Relaxed surfaces of Ti4N5 (I4/m)

Miller indices refer to the conventional cell with roughly a = 6.7 Å, c = 4.2 Å. A slab's termination, or an adsorbate's site, needn't be the most stable one. Unless it was free, the lattice is the bulk crystal's, which may come from another functional.

A (001) slab with H added as an adsorbate (HN20Ti16), relaxed in RPBE with the first 18 atoms held:
37
Lattice="6.7235 0 0 0 6.7235 0 0 0 20.964" pbc="T T F"
N 0 0 5.904
N 4.081 1.2 6.138
N 1.2 2.642 6.138
N 5.523 4.081 6.138
N 2.642 5.523 6.138
Ti 1.994 0.688 6.214
Ti 6.035 1.994 6.214
Ti 0.688 4.729 6.214
Ti 4.729 6.035 6.214
N 2.09 0.719 8.16
Ti 4.037 1.436 8.184
N 6.005 2.09 8.16
Ti 1.436 2.686 8.184
N 3.362 3.362 8.224
Ti 5.287 4.037 8.184
N 0.719 4.633 8.16
Ti 2.686 5.287 8.184
N 4.633 6.005 8.16
N 0 0 10.217
Ti 1.924 0.677 10.24
Ti 6.046 1.924 10.241
Ti 0.677 4.799 10.241
Ti 4.8 6.046 10.241
N 4.084 1.279 10.323
N 1.279 2.639 10.323
N 5.444 4.084 10.323
N 2.639 5.444 10.323
Ti 4.111 1.262 12.249
Ti 1.262 2.612 12.249
Ti 5.461 4.111 12.249
Ti 2.612 5.461 12.248
N 2.166 0.69 12.359
N 6.033 2.166 12.359
N 0.69 4.557 12.359
N 4.557 6.033 12.359
N 3.362 3.362 12.85
H 3.362 3.363 13.886

A (001) slab with H added as an adsorbate (HN20Ti16), relaxed in RPBE with the first 18 atoms held:
37
Lattice="6.7235 0 0 0 6.7235 0 0 0 20.964" pbc="T T F"
N 0 0 5.904
N 4.081 1.2 6.138
N 1.2 2.642 6.138
N 5.523 4.081 6.138
N 2.642 5.523 6.138
Ti 1.994 0.688 6.214
Ti 6.035 1.994 6.214
Ti 0.688 4.729 6.214
Ti 4.729 6.035 6.214
N 2.09 0.719 8.16
Ti 4.037 1.436 8.184
N 6.005 2.09 8.16
Ti 1.436 2.686 8.184
N 3.362 3.362 8.224
Ti 5.287 4.037 8.184
N 0.719 4.633 8.16
Ti 2.686 5.287 8.184
N 4.633 6.005 8.16
N 6.72 0.01 10.246
Ti 1.92 0.684 10.244
Ti 6.054 1.918 10.226
N 4.079 1.271 10.308
N 1.28 2.658 10.297
N 5.447 4.057 10.336
Ti 0.675 4.795 10.264
N 2.642 5.459 10.302
Ti 4.8 6.042 10.252
Ti 4.011 1.319 12.234
Ti 1.466 2.74 12.227
Ti 2.643 5.407 12.236
Ti 5.319 4.085 12.267
N 0.75 4.571 12.34
N 2.165 0.716 12.359
N 4.587 5.981 12.363
N 6.068 2.103 12.465
N 3.385 3.356 12.543
H 6.329 1.221 12.931
